Relaxed structures from a DFT study of these cases:
- an O vacancy with added S near the interface of amorphous Al2O3 on bixbyite In2O3(001)
- an O vacancy near the interface of amorphous Al2O3 on bixbyite In2O3(001)

They can include metastable forms and reference structures, such as a clean host or a free molecule. Learned potentials proposed many of the starting structures, and made any amorphous part.

A periodic cell (Al44In48O137S, charge +2), relaxed in r2SCAN:
230
Lattice="10.1571 0 0 0 10.1571 0 0 0 26.5713" pbc="T T T"
O 8.822 6.361 0.003
O 6.5 4.072 0.111
O 1.993 4.525 0.306
O 3.897 9.505 0.356
In 2.7 7.809 0.962
In 7.892 2.732 1.112
In 0.103 4.987 1.104
In 7.616 7.789 1.147
In 0.227 9.868 1.064
In 5.312 0.608 1.244
In 2.716 2.794 1.263
In 5.373 5.464 1.283
O 9.328 1.278 2.086
O 1.218 6.469 2.14
O 6.322 9.13 2.131
O 4.215 4.061 2.231
O 4.021 6.823 2.345
O 1.73 9.204 2.409
O 3.681 1.359 2.55
O 8.743 4.166 2.483
O 6.81 6.379 2.534
O 9.085 8.696 2.467
O 6.518 1.78 2.621
O 1.377 3.665 2.695
In 7.835 0.156 3.309
In 2.667 5.279 3.309
In 0.486 7.794 3.637
In 9.974 2.706 3.676
In 5.523 7.8 3.663
In 4.928 2.706 3.758
In 2.664 0.186 3.983
In 7.795 5.259 4.056
O 1.345 1.73 4.821
O 6.439 3.72 4.824
O 9.109 6.846 4.795
O 4.005 8.761 4.756
O 6.795 9.231 4.848
O 8.737 1.302 4.861
O 3.658 4.174 4.902
O 1.731 6.387 4.878
O 6.317 6.476 5.237
O 1.247 9.14 5.202
O 4.093 1.374 5.275
O 9.2 4.063 5.261
In 0.146 0.523 6.193
In 2.677 2.743 6.197
In 7.763 2.729 6.206
In 5.211 4.937 6.22
In 0.152 5.626 6.198
In 2.665 7.813 6.192
In 7.754 7.814 6.187
In 5.227 10.004 6.179
O 6.32 1.401 7.17
O 1.258 4.09 7.179
O 4.09 6.475 7.185
O 9.182 9.152 7.171
O 8.724 6.396 7.547
O 3.634 9.243 7.534
O 1.7 1.324 7.563
O 9.093 1.756 7.617
O 6.776 4.154 7.559
O 1.333 6.86 7.645
O 6.408 8.788 7.609
O 4.001 3.703 7.671
In 7.744 0.201 8.358
In 2.669 5.285 8.397
In 0.461 2.75 8.694
In 5.546 2.74 8.746
In 4.856 7.834 8.698
In 9.941 7.819 8.732
In 2.665 0.205 9.062
In 7.746 5.282 9.062
O 9.08 3.688 9.837
O 6.404 6.887 9.823
O 6.777 1.302 9.915
O 3.99 1.762 9.919
O 1.665 4.181 9.941
O 3.617 6.437 9.944
O 1.317 8.808 9.885
O 8.705 9.267 9.927
O 1.198 1.401 10.312
O 6.333 4.108 10.322
O 9.161 6.476 10.32
O 4.096 9.18 10.308
In 2.585 2.725 11.245
In 7.754 2.725 11.235
In 0.098 4.904 11.247
In 5.225 5.702 11.219
In 7.729 7.849 11.237
In 5.204 0.531 11.265
In 2.677 7.864 11.256
In 0.106 10.039 11.264
O 4.006 4.167 12.03
O 1.205 6.485 12.255
O 6.294 9.161 12.329
O 9.178 1.423 12.392
O 6.363 1.772 12.577
O 8.711 4.133 12.584
O 6.765 6.46 12.598
O 9.107 8.81 12.619
O 1.304 3.676 12.734
O 4.005 6.953 12.719
O 1.695 9.233 12.677
O 3.574 1.387 12.79
In 2.641 5.35 13.327
In 7.738 0.172 13.408
In 4.776 2.943 13.536
In 0.445 7.787 13.746
In 9.972 2.734 13.938
In 5.544 7.801 13.912
In 7.907 5.376 14.023
In 2.618 0.131 14.216
O 8.935 7.024 14.743
O 3.725 4.329 14.76
O 4.285 9.241 14.966
O 1.167 1.419 15.102
S 6.608 2.901 15.14
O 7.084 9.049 15.093
O 8.837 0.853 15.226
O 6.166 5.92 15.184
O 1.959 6.31 15.194
O 9.256 4.222 15.254
O 6.161 1.308 15.416
O 1.12 8.86 15.511
Al 8.101 7.903 15.985
Al 0.12 0.13 16.085
Al 4.778 0.239 16.2
Al 2.918 4.931 16.21
Al 7.524 0.386 16.383
O 3.466 1.329 16.382
O 1.494 3.863 16.391
Al 5.907 4.692 16.402
Al 1.515 7.323 16.644
Al 10.094 4.766 16.686
Al 1.914 2.108 16.77
O 8.996 9.164 16.976
O 10.054 6.538 17.131
O 4.449 4.152 17.203
O 7.384 4.774 17.41
O 7.112 7.457 17.361
O 6.024 9.949 17.375
O 2.69 6.135 17.546
O 0.703 0.986 17.552
O 7.555 1.725 17.674
O 1.344 8.392 18.131
O 9.66 3.86 18.219
Al 7.946 3.316 18.345
O 2.341 2.789 18.489
Al 7.565 6.181 18.483
Al 9.747 8.134 18.462
O 4.209 8.472 18.518
Al 4.069 3.152 18.633
Al 5.908 8.221 18.562
Al 6.521 0.787 18.889
Al 0.741 0.628 19.319
O 4.929 1.703 19.317
Al 0.906 3.522 19.312
Al 2.84 5.814 19.261
Al 2.699 8.682 19.272
O 6.112 6.54 19.384
O 8.85 6.909 19.507
O 6.797 9.33 19.63
O 6.876 3.797 19.673
O 9.667 9.507 19.661
O 2.413 0.198 19.824
O 4.03 4.529 19.766
O 1.441 5.013 20.016
O 7.672 1.357 20.205
O 0.219 2.128 20.157
O 2.478 7.232 20.299
Al 5.957 5.375 20.721
Al 3.931 0.968 20.815
Al 8.202 9.797 20.768
Al 6.548 2.562 21.012
Al 8.598 6.783 21.336
Al 9.283 2.213 21.626
O 3.158 2.481 21.556
Al 3.845 4.25 21.599
O 4.522 6.136 21.562
O 7.402 5.608 21.725
Al 1.67 6.199 21.67
O 5.538 1.225 21.752
O 5.55 3.893 21.809
O 3.792 9.471 21.795
O 7.864 8.343 21.856
O 9.209 0.488 22.074
O 10.088 6.168 22.062
O 7.812 2.929 22.176
Al 4.045 7.681 22.247
O 0.164 3.38 22.487
O 2.409 4.7 22.497
Al 1.835 2.845 22.795
O 1.532 0.97 22.944
O 2.411 7.383 22.862
Al 7.013 4.219 23.157
Al 2.973 10.134 23.221
Al 10.017 4.942 23.435
Al 6.947 8.318 23.432
Al 0.062 0.071 23.454
Al 5.748 1.193 23.506
O 5.225 7.805 23.598
O 0.134 8.562 23.975
O 6.938 10.054 24.003
O 4.13 0.925 24.141
O 6.188 2.744 24.18
O 8.491 4.678 24.209
O 6.179 5.419 24.171
O 7.976 7.383 24.477
O 1.678 3.216 24.568
O 0.915 5.883 24.573
Al 1.776 7.715 24.567
O 2.501 9.368 24.681
O 9.541 1.086 24.799
Al 4.871 6.386 24.896
O 4.122 4.598 25.209
Al 2.356 4.918 25.225
Al 7.521 5.798 25.307
Al 7.966 0.397 25.392
Al 9.471 7.793 25.427
O 3.161 6.819 25.477
Al 0.509 2.303 25.578
Al 5.281 3.299 25.581
Al 3.249 0.501 25.762
O 6.044 6.749 26.307
O 0.901 8.091 26.343
O 8.638 9.182 26.318
O 4.242 2.046 26.439
O 1.626 1.215 26.526
O 6.971 1.215 26.522
O 9.622 3.268 26.563

A periodic cell (Al44In48O137S, charge +3, net moment 1 μB), relaxed in r2SCAN:
230
Lattice="10.1571 0 0 0 10.1571 0 0 0 26.5713" pbc="T T T"
O 6.71 4.141 0.061
O 2.133 4.549 0.169
O 3.9 9.353 0.323
In 0.188 4.96 1.005
In 2.631 7.74 0.982
In 0.211 9.811 1.071
In 7.957 2.731 1.17
In 2.755 2.777 1.185
In 5.301 5.417 1.171
In 7.622 7.73 1.178
In 5.257 0.51 1.296
O 9.32 1.244 2.072
O 1.211 6.424 2.116
O 6.33 9.091 2.131
O 4.258 3.989 2.194
O 3.997 6.761 2.309
O 1.716 9.15 2.409
O 3.663 1.316 2.542
O 8.816 4.175 2.474
O 6.756 6.306 2.491
O 9.084 8.66 2.464
O 6.522 1.737 2.583
O 1.403 3.635 2.591
In 7.839 0.13 3.326
In 2.679 5.228 3.296
In 5.51 7.74 3.65
In 0.484 7.752 3.646
In 10.012 2.706 3.665
In 4.936 2.668 3.751
In 2.656 0.157 3.984
In 7.796 5.235 4.027
O 4.004 8.728 4.727
O 8.756 1.293 4.844
O 1.358 1.725 4.809
O 6.452 3.689 4.802
O 1.732 6.354 4.849
O 9.1 6.822 4.782
O 6.787 9.201 4.832
O 3.665 4.141 4.879
O 9.215 4.045 5.239
O 6.323 6.449 5.217
O 1.244 9.123 5.194
O 4.097 1.346 5.264
In 0.152 0.515 6.195
In 2.69 2.719 6.205
In 7.781 2.719 6.197
In 5.223 4.915 6.208
In 0.153 5.601 6.192
In 2.668 7.789 6.176
In 7.749 7.797 6.183
In 5.23 9.982 6.173
O 6.33 1.391 7.158
O 1.263 4.065 7.181
O 4.093 6.457 7.163
O 9.175 9.146 7.153
O 6.797 4.145 7.543
O 8.731 6.384 7.53
O 3.628 9.23 7.509
O 1.704 1.308 7.563
O 9.106 1.758 7.62
O 1.334 6.84 7.618
O 6.408 8.784 7.601
O 4.022 3.689 7.653
In 7.742 0.209 8.351
In 2.674 5.267 8.376
In 0.478 2.732 8.723
In 5.576 2.734 8.736
In 4.839 7.83 8.686
In 9.945 7.814 8.706
In 2.664 0.188 9.061
In 7.761 5.279 9.053
O 6.384 6.858 9.766
O 6.797 1.322 9.937
O 4.008 1.765 9.895
O 9.11 3.698 9.874
O 1.706 4.166 9.949
O 3.593 6.42 9.929
O 1.307 8.79 9.861
O 8.712 9.28 9.9
O 1.223 1.397 10.338
O 6.366 4.107 10.307
O 9.162 6.493 10.309
O 4.073 9.177 10.291
In 0.159 4.949 11.228
In 5.181 5.649 11.177
In 7.671 7.893 11.152
In 5.186 0.567 11.257
In 2.661 2.72 11.264
In 7.771 2.761 11.263
In 2.655 7.855 11.254
In 0.099 10.018 11.252
O 4.115 4.078 12.134
O 6.254 9.208 12.234
O 1.231 6.451 12.328
O 9.16 1.404 12.393
O 6.678 6.526 12.475
O 6.395 1.869 12.637
O 9.05 8.77 12.608
O 1.628 9.211 12.635
O 1.396 3.678 12.735
O 8.852 4.21 12.66
O 3.982 6.928 12.678
O 3.555 1.301 12.801
In 7.685 0.143 13.397
In 2.743 5.303 13.376
In 4.805 2.721 13.742
In 0.373 7.762 13.744
In 10.088 2.699 13.813
In 7.757 5.533 13.858
In 5.431 7.842 13.89
In 2.488 0.08 14.234
O 3.803 4.188 14.811
O 8.931 6.905 14.877
O 6.949 8.945 14.891
O 4.131 9.17 15.004
O 1.026 1.415 15.108
S 7.616 3.374 15.2
O 6.07 6.046 15.16
O 2.167 6.275 15.244
O 8.676 0.717 15.317
O 5.748 1.44 15.252
O 1.101 8.859 15.431
O 9.213 3.872 15.569
Al 8.011 8.033 15.928
Al 4.671 0.29 16.084
Al 0.012 0.058 16.156
Al 7.207 1.128 16.193
Al 3.067 4.934 16.272
O 3.276 1.236 16.415
O 1.527 3.913 16.401
Al 6.111 4.799 16.373
Al 1.704 7.292 16.661
Al 1.823 2.134 16.802
Al 0.018 4.749 16.911
O 9.12 8.948 16.987
O 4.696 4.087 17.144
O 0.16 6.47 17.262
O 7.001 7.539 17.293
O 5.915 10.09 17.333
O 7.554 4.883 17.48
O 0.572 1.065 17.576
O 3.015 6.182 17.601
O 7.452 1.958 17.728
O 1.429 8.527 17.977
Al 9.86 8.089 18.406
Al 5.899 8.414 18.414
O 2.383 2.87 18.511
Al 8.036 3.443 18.523
O 9.79 3.95 18.49
Al 7.489 6.329 18.456
Al 4.134 3.213 18.588
O 4.195 8.264 18.788
Al 6.508 0.872 18.866
O 5.938 6.493 19.229
Al 0.696 0.698 19.328
O 4.932 1.752 19.335
Al 3.794 6.406 19.282
Al 2.592 8.767 19.257
O 8.781 6.962 19.477
Al 1.104 3.568 19.574
O 6.803 9.39 19.559
O 6.87 3.881 19.742
O 4.203 4.567 19.715
O 9.719 9.493 19.66
O 2.402 0.277 19.761
O 2.23 7.266 20.102
O 7.658 1.412 20.18
O 0.251 2.156 20.264
Al 5.871 5.287 20.626
O 1.825 4.739 20.674
Al 8.22 9.847 20.713
Al 3.887 1.004 20.778
Al 6.498 2.589 21.019
O 4.389 6.38 21.171
Al 8.484 6.812 21.296
O 3.045 2.433 21.504
Al 3.601 4.207 21.505
Al 1.536 6.339 21.451
O 5.5 1.234 21.739
Al 9.305 2.274 21.724
O 7.205 5.734 21.734
O 5.416 3.941 21.816
O 7.851 8.405 21.811
O 3.712 9.49 21.752
O 9.984 6.155 21.97
O 9.149 0.53 22.089
O 7.794 3.032 22.137
Al 3.981 7.74 22.19
O 0.217 3.389 22.638
O 2.343 7.309 22.739
O 1.477 0.918 22.975
Al 1.907 2.787 22.958
Al 6.846 4.239 23.134
O 2.843 4.438 23.1
Al 2.916 10.109 23.205
Al 10.154 0.035 23.448
Al 9.903 4.971 23.411
Al 6.967 8.351 23.377
Al 5.688 1.171 23.483
O 5.227 7.841 23.487
O 0.071 8.516 23.949
O 6.894 10.053 24.008
O 4.083 0.873 24.135
O 6.166 2.717 24.137
O 8.336 4.724 24.148
O 5.929 5.359 24.264
O 0.884 5.801 24.502
O 7.875 7.338 24.463
Al 1.723 7.586 24.498
O 2.525 9.224 24.622
O 1.752 2.985 24.721
O 9.495 1.038 24.814
Al 4.922 6.681 24.88
Al 2.491 4.773 24.962
O 3.195 6.658 25.251
Al 7.903 0.415 25.403
Al 7.433 5.704 25.393
Al 9.395 7.769 25.408
Al 0.506 2.173 25.623
O 4.301 4.379 25.625
Al 3.227 0.369 25.757
Al 5.547 3.005 25.755
O 6.029 6.821 26.313
O 0.883 7.999 26.288
O 8.572 9.183 26.32
O 6.868 1.39 26.414
O 4.268 1.877 26.474
O 8.801 6.338 26.548
O 1.61 1.057 26.558
O 9.668 3.23 26.557

A periodic cell (Al44In48O137S, charge +3, net moment 1 μB), relaxed in r2SCAN:
230
Lattice="10.1571 0 0 0 10.1571 0 0 0 26.5713" pbc="T T T"
O 6.703 4.144 0.057
O 2.131 4.546 0.169
O 3.901 9.358 0.322
In 0.189 4.963 1.008
In 2.634 7.743 0.984
In 0.211 9.813 1.073
In 7.956 2.733 1.168
In 2.756 2.778 1.189
In 5.302 5.419 1.177
In 7.622 7.731 1.181
In 5.26 0.513 1.294
O 9.32 1.246 2.072
O 1.214 6.426 2.119
O 6.33 9.092 2.135
O 4.258 3.99 2.196
O 3.999 6.764 2.314
O 1.718 9.152 2.412
O 3.666 1.317 2.544
O 8.816 4.174 2.476
O 6.758 6.307 2.496
O 9.087 8.66 2.468
O 6.524 1.739 2.583
O 1.404 3.637 2.595
In 7.84 0.131 3.329
In 2.681 5.23 3.302
In 10.013 2.706 3.669
In 5.513 7.74 3.657
In 0.488 7.753 3.651
In 4.94 2.668 3.754
In 2.662 0.156 3.989
In 7.8 5.233 4.033
O 4.008 8.725 4.738
O 8.759 1.292 4.848
O 1.362 1.724 4.81
O 6.456 3.685 4.809
O 9.106 6.82 4.788
O 6.792 9.199 4.839
O 3.671 4.141 4.881
O 1.738 6.355 4.858
O 9.218 4.045 5.247
O 6.328 6.446 5.222
O 1.251 9.121 5.201
O 4.104 1.343 5.267
In 0.156 0.512 6.199
In 2.695 2.719 6.206
In 7.784 2.716 6.208
In 5.228 4.912 6.215
In 0.158 5.601 6.203
In 2.674 7.787 6.191
In 7.758 7.794 6.188
In 5.235 9.977 6.183
O 6.333 1.385 7.169
O 1.275 4.069 7.184
O 4.104 6.454 7.178
O 9.184 9.142 7.164
O 8.735 6.385 7.543
O 3.641 9.223 7.527
O 1.712 1.306 7.562
O 9.111 1.749 7.622
O 6.797 4.144 7.553
O 1.342 6.839 7.633
O 6.416 8.77 7.609
O 4.023 3.684 7.658
In 7.75 0.195 8.36
In 2.686 5.268 8.396
In 0.483 2.737 8.714
In 5.57 2.733 8.748
In 4.86 7.816 8.706
In 9.952 7.813 8.726
In 2.676 0.192 9.066
In 7.76 5.285 9.066
O 9.109 3.703 9.848
O 6.404 6.873 9.832
O 6.798 1.308 9.932
O 4.006 1.762 9.916
O 1.321 8.797 9.871
O 8.71 9.267 9.921
O 1.703 4.17 9.955
O 3.624 6.413 9.952
O 1.229 1.405 10.327
O 6.356 4.113 10.311
O 9.177 6.489 10.326
O 4.098 9.171 10.305
In 7.774 2.766 11.244
In 0.15 4.929 11.243
In 5.224 5.666 11.245
In 7.712 7.865 11.224
In 0.103 10.046 11.25
In 5.197 0.544 11.263
In 2.64 2.728 11.279
In 2.676 7.849 11.256
O 4.089 4.098 12.131
O 1.232 6.47 12.317
O 6.271 9.192 12.332
O 9.177 1.447 12.386
O 6.364 1.832 12.575
O 8.79 4.189 12.607
O 6.752 6.5 12.597
O 9.073 8.827 12.622
O 1.664 9.234 12.627
O 4.01 6.94 12.71
O 3.566 1.329 12.819
O 1.357 3.682 12.755
In 7.715 0.211 13.39
In 2.712 5.319 13.375
In 4.804 2.772 13.708
In 0.419 7.813 13.73
In 10.007 2.754 13.914
In 5.488 7.857 13.924
In 7.916 5.476 13.989
In 2.516 0.105 14.223
O 3.81 4.268 14.814
O 8.96 7.036 14.822
S 6.949 3.332 14.989
O 4.154 9.184 15.019
O 1.105 1.454 15.121
O 7.045 9.118 15.092
O 8.75 0.899 15.246
O 5.88 1.265 15.244
O 2.13 6.312 15.25
O 6.161 6.171 15.257
O 9.302 4.185 15.355
O 1.103 8.905 15.442
Al 8.07 8.001 15.978
Al 0.05 0.152 16.117
Al 4.667 0.283 16.141
Al 7.268 0.595 16.219
Al 3.03 4.967 16.289
O 1.546 3.929 16.424
Al 6.018 4.835 16.389
O 3.356 1.325 16.465
Al 1.638 7.322 16.664
Al 1.853 2.165 16.81
Al 10.154 4.78 16.814
O 9.073 9.108 16.981
O 4.597 4.167 17.17
O 0.054 6.532 17.216
O 7.504 4.822 17.421
O 7.11 7.525 17.363
O 5.855 9.96 17.394
O 0.6 1.096 17.571
O 7.431 1.816 17.605
O 2.883 6.189 17.636
O 1.395 8.548 17.989
Al 7.992 3.339 18.403
O 9.746 3.941 18.398
Al 9.818 8.159 18.418
O 2.36 2.878 18.532
Al 7.593 6.241 18.457
Al 5.913 8.273 18.537
Al 4.105 3.213 18.585
Al 6.476 0.832 18.845
O 4.171 8.165 18.852
Al 0.698 0.731 19.322
O 4.915 1.75 19.319
Al 3.597 6.361 19.335
O 6.074 6.506 19.277
Al 2.576 8.768 19.269
Al 1.049 3.607 19.523
O 8.839 6.96 19.501
O 6.779 9.376 19.605
O 6.864 3.849 19.673
O 4.187 4.578 19.706
O 9.7 9.54 19.659
O 2.402 0.283 19.758
O 7.645 1.416 20.128
O 2.136 7.295 20.133
O 0.232 2.191 20.248
O 1.801 4.772 20.626
Al 5.867 5.29 20.596
Al 8.202 9.862 20.717
Al 3.883 1.01 20.775
Al 6.5 2.591 20.977
O 4.346 6.379 21.15
Al 8.474 6.808 21.304
O 3.045 2.439 21.508
Al 3.6 4.209 21.5
Al 1.501 6.337 21.487
O 5.503 1.238 21.722
Al 9.302 2.294 21.713
O 7.196 5.718 21.733
O 5.413 3.943 21.785
O 7.858 8.406 21.822
O 3.703 9.492 21.75
O 9.96 6.149 22.006
O 9.133 0.552 22.084
O 7.785 3.038 22.107
Al 3.97 7.741 22.188
O 0.21 3.396 22.641
O 2.336 7.313 22.754
Al 1.898 2.791 22.95
O 1.467 0.921 22.966
Al 6.84 4.245 23.111
O 2.815 4.459 23.078
Al 2.908 10.114 23.203
Al 10.14 0.044 23.441
Al 9.891 4.967 23.432
Al 6.962 8.35 23.379
Al 5.687 1.176 23.467
O 5.221 7.834 23.48
O 0.063 8.526 23.952
O 6.888 10.055 24.005
O 4.082 0.878 24.126
O 6.162 2.722 24.123
O 8.322 4.713 24.153
O 5.918 5.358 24.255
O 0.875 5.802 24.516
O 7.867 7.335 24.465
Al 1.717 7.597 24.509
O 2.52 9.234 24.625
O 1.752 2.989 24.714
O 9.491 1.044 24.813
Al 4.913 6.678 24.879
Al 2.482 4.778 24.963
O 3.188 6.665 25.261
Al 7.899 0.418 25.4
Al 7.423 5.699 25.394
Al 9.387 7.772 25.408
Al 0.506 2.177 25.621
O 4.294 4.38 25.604
Al 5.543 3.009 25.743
Al 3.229 0.377 25.755
O 6.022 6.817 26.311
O 0.878 8.004 26.291
O 8.565 9.185 26.32
O 6.865 1.395 26.41
O 4.267 1.881 26.471
O 8.796 6.338 26.549
O 1.61 1.063 26.558
O 9.667 3.234 26.555

A periodic cell (Al44In48O137S, charge +3, net moment 1 μB), relaxed in r2SCAN:
230
Lattice="10.1571 0 0 0 10.1571 0 0 0 26.5713" pbc="T T T"
O 9.644 3.222 0.004
O 2.008 4.404 0.034
O 6.693 4.124 0.07
O 3.912 9.349 0.316
In 0.072 4.959 1.047
In 2.641 7.767 0.997
In 0.193 9.786 1.073
In 2.732 2.652 1.247
In 7.932 2.696 1.186
In 5.321 5.398 1.197
In 7.61 7.723 1.185
In 5.274 0.493 1.297
O 9.313 1.221 2.067
O 1.246 6.372 2.054
O 6.329 9.076 2.144
O 4.203 3.963 2.151
O 4 6.741 2.301
O 1.712 9.134 2.412
O 1.38 3.624 2.539
O 8.785 4.149 2.489
O 6.764 6.288 2.501
O 9.091 8.627 2.465
O 3.681 1.261 2.565
O 6.517 1.721 2.59
In 2.684 5.203 3.311
In 7.843 0.104 3.351
In 10.011 2.684 3.683
In 0.493 7.727 3.652
In 5.519 7.722 3.677
In 4.937 2.651 3.768
In 2.665 0.124 4.025
In 7.794 5.221 4.063
O 4.005 8.699 4.733
O 8.766 1.277 4.842
O 1.373 1.714 4.796
O 6.456 3.668 4.802
O 1.732 6.341 4.828
O 9.109 6.803 4.778
O 6.791 9.175 4.84
O 3.675 4.115 4.864
O 9.225 4.027 5.238
O 6.331 6.428 5.226
O 1.247 9.1 5.195
O 4.105 1.323 5.269
In 0.162 0.498 6.214
In 2.701 2.698 6.227
In 7.788 2.701 6.221
In 5.234 4.894 6.234
In 0.158 5.581 6.218
In 2.677 7.768 6.203
In 7.762 7.779 6.21
In 5.239 9.963 6.206
O 6.343 1.373 7.157
O 1.284 4.05 7.177
O 4.103 6.438 7.165
O 9.188 9.125 7.153
O 6.811 4.132 7.541
O 8.741 6.363 7.528
O 3.64 9.21 7.514
O 1.719 1.284 7.555
O 9.126 1.736 7.612
O 4.038 3.669 7.647
O 1.343 6.82 7.616
O 6.418 8.76 7.609
In 7.758 0.189 8.377
In 2.694 5.251 8.409
In 0.493 2.717 8.739
In 4.86 7.803 8.722
In 9.964 7.803 8.734
In 5.586 2.72 8.764
In 2.681 0.177 9.08
In 7.777 5.261 9.075
O 9.118 3.682 9.848
O 6.413 6.839 9.791
O 6.812 1.312 9.923
O 4.014 1.751 9.901
O 1.72 4.145 9.95
O 3.63 6.401 9.942
O 1.333 8.779 9.868
O 8.736 9.258 9.906
O 1.245 1.387 10.329
O 6.372 4.091 10.303
O 9.197 6.472 10.296
O 4.093 9.165 10.287
In 0.174 4.927 11.246
In 5.237 5.64 11.246
In 7.714 7.852 11.194
In 5.202 0.542 11.269
In 2.671 2.708 11.302
In 7.787 2.759 11.281
In 2.684 7.846 11.275
In 0.123 10.028 11.276
O 4.125 4.067 12.141
O 6.275 9.159 12.215
O 1.246 6.465 12.325
O 9.183 1.42 12.398
O 6.773 6.474 12.54
O 6.394 1.796 12.592
O 8.827 4.217 12.6
O 9.1 8.775 12.601
O 1.683 9.235 12.645
O 1.389 3.678 12.743
O 4.024 6.914 12.678
O 3.586 1.321 12.818
In 7.703 0.127 13.371
In 2.739 5.304 13.376
In 4.847 2.74 13.765
In 0.445 7.803 13.769
In 10.028 2.771 13.892
In 5.472 7.833 13.919
In 7.962 5.585 13.974
In 2.533 0.121 14.264
O 3.853 4.286 14.817
S 7.091 3.467 14.91
O 8.986 7.085 14.912
O 6.964 9.018 14.89
O 4.112 9.109 15.039
O 1.075 1.472 15.118
O 8.745 0.885 15.248
O 5.748 1.28 15.235
O 6.141 6.225 15.231
O 2.132 6.319 15.241
O 9.396 4.234 15.347
O 1.134 8.927 15.451
Al 7.303 1.498 15.992
Al 7.994 8.134 15.962
Al 0.032 0.135 16.142
Al 4.687 0.207 16.14
Al 6.029 4.881 16.32
Al 3.076 4.994 16.277
O 3.317 1.244 16.404
O 1.605 3.944 16.455
Al 1.714 7.372 16.654
Al 1.868 2.155 16.784
Al 0.068 4.826 16.816
O 9.136 9.053 16.986
O 4.653 4.156 17.156
O 0.179 6.542 17.279
O 7.494 4.909 17.418
O 7.037 7.626 17.354
O 5.689 9.995 17.528
O 0.591 1.121 17.572
O 3.014 6.254 17.597
O 7.39 2.001 17.66
O 1.446 8.59 17.991
Al 8.011 3.498 18.44
O 9.778 3.983 18.403
Al 7.502 6.342 18.424
Al 9.867 8.124 18.381
O 2.399 2.859 18.538
Al 5.874 8.411 18.5
Al 4.135 3.239 18.573
Al 6.506 0.849 18.81
O 4.18 8.219 18.952
Al 0.711 0.729 19.307
Al 3.739 6.416 19.298
O 5.981 6.521 19.266
Al 2.574 8.781 19.301
O 4.978 1.833 19.385
Al 1.077 3.6 19.503
O 8.793 6.964 19.476
O 6.82 9.402 19.615
O 6.898 3.924 19.725
O 4.191 4.592 19.704
O 9.741 9.519 19.665
O 2.413 0.303 19.785
O 7.681 1.437 20.126
O 2.162 7.274 20.123
O 0.253 2.195 20.246
Al 5.875 5.296 20.607
O 1.8 4.734 20.667
Al 8.232 9.861 20.691
Al 3.895 1.028 20.767
Al 6.481 2.585 20.945
O 4.349 6.352 21.196
Al 8.465 6.811 21.269
Al 1.498 6.332 21.448
O 3.051 2.435 21.539
Al 3.595 4.226 21.471
O 5.51 1.223 21.733
Al 9.278 2.295 21.669
O 5.407 3.939 21.793
O 7.179 5.75 21.77
O 7.882 8.411 21.823
O 3.694 9.493 21.769
O 9.953 6.146 21.981
O 9.152 0.558 22.079
O 7.768 3.035 22.105
Al 3.957 7.74 22.179
O 0.192 3.38 22.661
O 2.324 7.295 22.752
Al 1.89 2.805 22.94
O 1.474 0.956 23.058
Al 6.825 4.235 23.096
O 2.828 4.442 23.079
Al 2.921 10.132 23.208
Al 10.13 0.059 23.443
Al 9.871 4.973 23.406
Al 6.969 8.342 23.355
Al 5.7 1.173 23.462
O 5.218 7.842 23.483
O 0.06 8.54 23.96
O 6.888 10.042 24.007
O 4.096 0.881 24.147
O 6.174 2.713 24.136
O 8.306 4.717 24.152
O 5.885 5.347 24.274
O 0.87 5.814 24.491
O 7.854 7.332 24.473
Al 1.7 7.608 24.485
O 2.543 9.217 24.62
O 9.47 1.035 24.833
O 1.711 3.051 24.764
Al 2.524 4.843 24.85
Al 4.921 6.714 24.881
O 3.184 6.633 25.259
Al 7.881 0.398 25.402
Al 7.414 5.695 25.389
Al 9.38 7.77 25.403
Al 0.471 2.166 25.629
O 4.296 4.352 25.573
Al 3.242 0.363 25.745
Al 5.538 2.991 25.743
O 6.017 6.809 26.322
O 0.877 8.004 26.29
O 8.554 9.17 26.326
O 6.845 1.371 26.418
O 4.252 1.877 26.488
O 1.607 1.061 26.554
O 8.786 6.327 26.551
